Relaxed surfaces of CB4 (Cm)

Miller indices refer to the conventional cell with roughly a = 9.7 Å, b = 5.6 Å, c = 5.0 Å, beta = 127.5°. A slab's termination, or an adsorbate's site, needn't be the most stable one. Unless it was free, the lattice is the bulk crystal's, which may come from another functional.

A (001) slab (36 B and 9 C atoms), relaxed in r2SCAN with the first 15 atoms held:
45
Lattice="5.5816 0 0 2.7779 4.8412 0 0 0 24.4919" pbc="T T F"
C 5.43 3.145 10.596
B 4.077 2.361 10.943
B 6.813 2.373 10.899
B 5.449 4.728 10.899
B 1.231 0.713 11.487
B 4.075 0.716 11.536
B 2.649 3.178 11.536
C 8.241 4.772 11.75
B 2.622 0.469 12.585
B 1.712 2.041 12.585
B 3.54 2.05 12.634
B 8.149 4.719 13.171
C 4.47 2.589 13.896
B 6.232 2.569 13.853
B 5.33 4.127 13.853
C 2.76 1.598 6.722
B 1.487 0.861 7.094
B 4.036 0.855 7.071
B 2.75 3.075 7.071
B 5.553 1.628 7.633
C 5.55 3.214 7.62
B 4.176 4.006 7.633
B 6.912 4.003 7.57
B 4.614 0.495 8.644
B 2.725 3.756 8.644
B 0.894 0.518 8.682
B 5.439 3.15 9.074
B 3.568 1.032 9.88
C 1.816 1.052 9.927
B 2.671 2.582 9.88
C 8.123 4.704 14.61
B 5.302 1.454 14.904
B 3.9 3.875 14.904
B 6.768 3.919 14.914
B 6.755 2.278 15.532
B 5.337 4.725 15.532
B 3.845 2.227 15.666
C 2.463 1.426 16.024
B 5.363 2.128 16.594
B 4.515 3.592 16.594
B 6.317 3.659 16.602
B 1.478 0.856 17.056
B 5.348 0.804 17.55
B 3.359 4.238 17.55
C 7.471 4.327 17.496

A (010) slab (48 B and 12 C atoms), relaxed in r2SCAN:
60
Lattice="5.0451 0 0 -0.8277 7.6699 0 0 0 24.417" pbc="T T F"
B -0.488 7.146 6.643
B 0.537 1.042 7.132
B 3.275 6.191 7.181
B 2.447 4.644 7.402
B -0.288 3.845 7.783
B 4.123 1.498 7.853
C 3.468 3.169 7.899
C 0.879 4.709 7.91
C 2.53 7.598 7.944
B -0.05 6.132 8.003
B 0.86 7.659 7.975
B 0.701 1.303 8.854
B 3.461 6.388 8.962
B 4.255 0.496 9.389
B 2.892 3.43 9.391
B 1.352 4.287 9.418
B -0.103 7.203 9.433
B 1.364 2.576 9.872
B 2.845 5.136 9.976
C 3.553 0.909 10.787
B 2.886 2.362 10.791
C 0.449 3.803 10.811
B 3.846 3.89 10.822
B 1.303 5.317 10.835
C 0.56 6.711 10.823
B 1.627 7.657 10.753
B 1.333 2.564 11.677
B 2.83 5.109 11.758
B 4.276 0.445 12.156
B 2.838 3.372 12.228
B -0.099 7.207 12.189
B 1.339 4.28 12.261
B 0.722 1.274 12.659
B 3.442 6.399 12.74
B 1.737 0.055 13.595
B 4.239 1.483 13.582
C 3.496 2.876 13.594
C 0.617 4.744 13.63
B -0.05 6.197 13.626
C 2.558 7.638 13.606
B 4.563 3.822 13.664
B 0.736 1.301 14.441
B 3.473 6.411 14.545
B 4.288 0.452 14.999
B 2.833 3.368 14.984
B 1.318 4.331 15.028
B -0.045 7.265 15.026
B 1.353 2.553 15.455
B 2.81 5.138 15.563
B 2.887 2.297 16.413
B 3.796 3.824 16.442
C 3.815 0.874 16.507
C 0.422 3.763 16.473
C 0.532 7.004 16.518
B 2.648 0.01 16.634
B 1.187 5.333 16.564
B 0.338 0.809 17.015
B 1.166 2.356 17.236
B 2.646 4.877 17.285
B 2.448 3.311 17.774

A (111) slab (48 B and 12 C atoms), relaxed in r2SCAN with the first 26 atoms held:
60
Lattice="5.5816 0 0 -0.1495 7.5319 0 0 0 22.9137" pbc="T T F"
B 5.449 5.968 9.81
B 1.271 7.009 9.909
B 4.009 6.98 9.869
B 0.886 1.191 10.129
B 4.639 1.158 10.093
B 2.675 3.598 10.057
C 5.43 4.466 10.396
C 2.659 6.458 10.507
C 1.816 2.318 10.912
B 3.578 2.278 10.886
B 5.4 7.357 10.929
B 1.231 3.973 11.063
B 4.077 3.987 11.107
B 2.649 4.994 11.174
B 2.567 7.169 11.739
B 2.671 1.868 12.385
B 1.231 2.88 12.443
B 4.075 2.909 12.484
B 5.33 7.03 12.632
B 1.712 4.59 12.667
B 3.54 4.623 12.704
C 2.652 0.366 12.97
C 5.463 2.358 13.082
B 2.622 3.258 13.504
B 0.65 5.71 13.461
C 4.47 5.75 13.486
B 1.587 7.275 7.066
B 1.928 5.384 7.442
B 0.122 0.12 7.491
B 4.186 3.686 7.544
B 1.291 3.808 7.467
B 2.745 2.492 7.612
B 3.694 5.278 7.6
C 2.741 0.936 7.696
C -0.007 3.024 7.814
C 4.609 6.429 8.31
B 4.148 0.502 8.37
B 2.733 3.969 8.393
B 0.793 6.369 8.378
B 1.444 0.617 8.613
B -0.016 1.571 8.551
B 5.43 3.83 9.047
B 1.155 7.413 13.681
B 3.875 7.394 13.651
B 5.447 0.901 13.755
B 5.407 2.962 14.43
B 5.344 5.257 14.981
B 2.566 2.945 15.095
B 1.208 6.327 15.093
B 3.851 6.286 15.061
B 4.469 0.49 15.281
B 0.834 0.567 15.275
C 2.53 5.678 15.598
C 5.35 3.765 15.672
B 5.312 6.772 15.796
B 3.345 1.598 16.018
C 1.753 1.679 15.967
B 2.546 4.302 16.041
B 1.175 3.122 16.092
B 3.95 3.177 16.078

A (22-1) slab (60 B and 15 C atoms), relaxed in r2SCAN with the first 27 atoms held:
75
Lattice="5.5816 0 0 2.5305 8.204 0 0 0 23.6224" pbc="T T F"
B 3.552 0.272 9.845
C 1.79 0.309 9.874
B 1.205 1.941 9.887
B 4.049 1.989 9.9
B 2.597 3.067 9.885
B 2.499 6.082 9.941
B 5.299 5.125 11.318
B 1.205 1.009 11.381
B 4.051 1.056 11.379
B 1.686 2.728 11.421
B 3.514 2.773 11.44
B 5.18 8.14 11.367
C 2.509 5.947 11.544
B 2.418 7.347 11.798
C 5.404 0.547 12.07
C 4.444 3.89 12.238
B 6.206 3.852 12.209
B 5.251 6.647 12.249
B 2.623 1.458 12.305
B 3.859 5.522 12.251
B 6.703 5.569 12.264
B 5.423 0.502 13.681
B 5.304 3.517 13.731
B 3.86 4.59 13.745
B 6.705 4.636 13.743
B 4.34 6.309 13.785
B 6.168 6.354 13.804
B 3.299 0.492 6.627
B 4.529 3.752 6.631
B 3.947 2.122 6.681
B 6.193 3.854 6.8
B 5.086 0.951 6.907
B 1.313 2.354 6.86
B 2.482 6.15 6.855
C 5.376 7.281 6.872
C 2.531 1.674 7.337
B 3.505 4.931 7.364
C 1.594 4.951 7.547
B 4.01 6.747 7.463
B 5.365 2.473 7.637
B 6.608 6.629 7.558
B 2.482 7.701 7.562
B 2.618 1.533 8.932
B 2.536 4.564 8.973
B 3.955 5.691 8.969
B 6.655 5.651 9.038
B 3.422 7.406 9.08
B 7.156 7.36 9.095
C 5.425 2.348 9.226
B 5.357 3.76 9.421
C 5.285 5.166 9.702
C 2.625 1.316 13.916
B 2.54 2.724 14.124
C 2.489 4.131 14.354
B 3.264 7.428 14.543
B 1.239 0.936 14.622
B 3.957 0.87 14.644
B 5.354 2.018 14.631
C 7.078 7.458 14.584
B 5.309 5.048 14.711
B 2.543 4.119 15.94
B 2.353 7.094 16.054
B 3.806 8.199 16.103
B 0.761 1.745 16.154
B 4.4 1.665 16.236
B 6.409 8.052 16.162
C 5.372 4.826 16.327
B 2.814 5.623 16.68
C 5.05 7.504 16.712
B 5.388 0.436 16.781
B 6.602 4.139 16.775
C 1.741 2.835 16.85
B 3.301 2.822 16.933
B 3.934 4.445 16.9
B 4.669 6.067 16.921

A (10-1) slab (60 B and 15 C atoms), relaxed in r2SCAN with the first 23 atoms held:
75
Lattice="5.5945 0 0 0 7.7144 0 0 0 25.1455" pbc="T T F"
C 0 2.477 10.446
B 0.9 5.998 10.768
B 4.694 5.998 10.768
B 2.797 3.45 10.889
B 0 1.007 11.032
B 1.436 7.705 10.961
B 4.158 7.705 10.961
B 0 3.306 11.606
B 0 5.629 12.275
B 1.423 6.643 12.352
B 4.172 6.643 12.352
B 0.909 0.653 12.532
B 4.686 0.653 12.532
C 2.797 3.187 12.526
C 0 4.112 12.79
C 2.797 6.063 12.954
B 1.897 1.87 13.276
B 3.698 1.87 13.276
B 0 7.036 13.397
B 1.361 3.577 13.469
B 4.234 3.577 13.469
B 2.797 4.593 13.54
B 2.797 6.892 14.114
B 0 2.748 7.366
B 0 6.04 7.442
B 0.859 1.209 7.517
B 4.735 1.209 7.517
B 1.407 7.254 7.479
B 4.188 7.254 7.479
C 2.797 3.697 7.586
C 0 4.395 7.629
C 2.797 6.573 7.673
B 1.907 2.461 8.245
B 3.688 2.461 8.245
B 1.384 4.113 8.437
B 4.21 4.113 8.437
B 2.797 5.132 8.43
B 0 7.488 8.472
B 2.797 7.49 8.856
B 2.797 1.996 9.756
B 1.381 3.06 9.865
B 4.213 3.06 9.865
B 1.888 4.808 10
B 3.706 4.808 10
C 0 7.299 10.067
C 2.797 0.444 10.19
B 2.797 1.511 14.771
B 1.353 2.523 14.885
B 4.242 2.523 14.885
B 1.884 4.244 15.012
B 3.71 4.244 15.012
C 0 6.764 15.061
C 2.797 7.704 15.295
C 0 2.017 15.613
B 2.797 2.952 15.818
B 0.911 5.436 15.8
B 4.684 5.436 15.8
B 1.448 7.165 15.981
B 4.146 7.165 15.981
B 0 0.487 16.051
B 0 2.494 17.058
B 0 5.068 17.319
C 2.797 2.787 17.379
B 1.47 6.095 17.398
B 4.125 6.095 17.398
B 0.963 0.121 17.552
B 4.631 0.121 17.552
C 2.797 5.457 17.892
C 0 3.659 18.048
B 0 6.576 18.106
B 1.919 1.379 18.226
B 3.675 1.379 18.226
B 2.797 4.061 18.245
B 1.365 2.915 18.344
B 4.23 2.915 18.344

A (11-1) slab (72 B and 18 C atoms), relaxed in r2SCAN with the first 36 atoms held:
90
Lattice="5.5816 0 0 -0.2473 10.3851 0 0 0 24.4268" pbc="T T F"
B 5.325 5.032 10.11
B 5.201 10.225 10.11
B 0.65 3.493 10.325
B 0.527 8.686 10.325
C 4.47 3.514 10.367
C 4.346 8.706 10.367
C 2.659 0.468 10.686
C 2.535 5.661 10.686
B 3.885 4.961 11.122
B 3.762 10.153 11.122
B 1.147 4.997 11.155
B 1.024 10.189 11.155
B 2.567 1.599 11.55
B 5.33 2.502 11.527
B 2.443 6.791 11.55
B 5.206 7.694 11.527
B 5.4 0.771 11.633
B 5.277 5.964 11.633
B 1.149 3.493 12.047
B 3.885 3.451 12.028
B 3.762 8.643 12.028
B 1.026 8.685 12.047
C 2.503 2.726 12.431
C 2.379 7.918 12.431
B 4.366 4.963 12.846
B 4.242 10.155 12.846
B 0.613 4.994 12.883
B 0.489 10.187 12.883
B 5.303 3.43 13.055
B 5.179 8.623 13.055
B 2.521 1.952 13.845
B 2.398 7.144 13.845
C 1.666 0.433 14.102
B 3.428 0.413 14.059
C 1.543 5.626 14.102
B 3.305 5.605 14.059
C 1.729 6.553 6.795
B 2.977 7.327 6.793
C 5.421 3.364 6.959
C -0.021 8.875 7.168
B 4.045 2.816 7.407
B 1.223 2.96 7.427
B 1.194 7.951 7.355
B 4.152 8.252 7.49
B 5.305 4.616 7.633
B 0.345 10.282 7.642
B 2.519 5.585 7.801
B 2.537 0.345 7.882
B 2.664 3.826 7.86
B 2.632 9.032 7.912
B 4.03 1.313 8.286
B 1.2 1.358 8.336
B 1.095 6.469 8.326
B 4.016 6.636 8.292
C 5.299 5.73 8.624
C 5.388 0.631 8.749
B 1.725 2.879 9.125
B 1.593 8.063 9.106
B 3.527 2.876 9.154
B 3.457 8.101 9.161
B 2.649 1.337 9.338
B 2.545 6.479 9.317
C 5.295 2.646 14.444
C 5.223 7.777 14.481
B 1.017 1.856 14.696
B 3.939 1.99 14.844
B 0.98 7.018 14.932
B 3.826 7.094 14.881
B 2.425 2.952 15.202
B 2.356 4.636 15.184
B 5.078 9.026 15.159
B 2.268 9.878 15.399
B 2.374 8.054 15.458
B 3.872 5.509 15.697
B 1.05 0.476 15.785
B 3.889 0.582 15.861
B 0.065 3.271 15.859
B 0.953 5.45 16.017
C 4.991 10.133 16.171
C 5.156 4.673 16.332
B 1.38 2.138 16.409
B 3.305 2.339 16.576
B 3.357 7.005 16.602
B 2.43 0.853 16.702
B 1.606 6.94 16.715
B 2.578 5.367 16.825
B 3.847 4.084 17.054
B 4.771 9.028 17.154
B 0.237 7.297 17.523
C 4.458 7.712 17.609

A (40-1) slab (60 B and 15 C atoms), relaxed in r2SCAN with the first 27 atoms held:
75
Lattice="5.5945 0 0 2.7972 8.1169 0 0 0 23.6637" pbc="T T F"
C 5.594 0.092 9.897
B 1.436 1.112 9.889
B 4.158 1.112 9.889
B 4.686 2.817 9.865
B 6.503 2.817 9.865
B 2.797 5.222 9.923
B 0.9 0.293 11.399
B 4.694 0.293 11.399
B 1.423 2.003 11.396
B 4.172 2.003 11.396
B 5.594 3.12 11.423
B 5.594 6.006 11.357
C 2.797 5.13 11.522
B 2.797 3.73 11.826
C 2.797 2.344 12.159
B 4.686 7.264 12.248
B 6.503 7.264 12.248
B 5.594 1.551 12.306
C 5.594 4.539 12.281
B 4.158 5.559 12.273
B 7.031 5.559 12.273
B 2.797 2.335 13.741
B 4.694 4.74 13.783
B 6.495 4.74 13.783
B 4.172 6.45 13.779
B 7.017 6.45 13.779
B 5.594 7.566 13.806
B 5.594 2.677 6.506
B 1.401 1.372 6.696
B 4.193 1.372 6.696
B 4.78 7.69 6.676
B 6.409 7.69 6.676
B 2.797 2.338 6.806
B 2.797 5.231 6.845
C 5.594 4.083 6.923
C 5.594 1.433 7.385
B 3.749 6.519 7.424
B 7.44 6.519 7.424
C 2.797 3.754 7.539
B 4.291 4.724 7.484
B 6.897 4.724 7.484
B 2.797 0.827 7.65
B 5.594 1.529 8.97
B 1.891 3.96 9.035
B 3.703 3.96 9.035
B 4.231 5.671 8.998
B 6.958 5.671 8.998
B 2.797 6.787 9.026
C 2.797 0.698 9.215
B 5.594 7.404 9.436
C 5.594 6.013 9.762
C 5.594 1.505 13.906
B 5.594 0.121 14.269
C 2.797 6.824 14.369
B 1.358 1.915 14.645
B 4.237 1.915 14.645
B 1.891 3.605 14.603
B 3.703 3.605 14.603
C 2.797 0.88 14.653
B 5.594 6.001 14.759
B 2.797 6.896 15.908
B 2.797 3.99 16.132
B 1.887 1.088 16.171
B 3.708 1.088 16.171
B 1.331 2.838 16.158
B 4.264 2.838 16.158
C 5.594 5.96 16.486
B 2.797 2.376 16.799
C 5.594 3.19 16.847
C 2.797 5.445 16.813
B 3.602 8.108 16.827
B 7.587 8.108 16.827
B 5.594 4.572 16.914
B 4.091 6.33 16.876
B 7.098 6.33 16.876
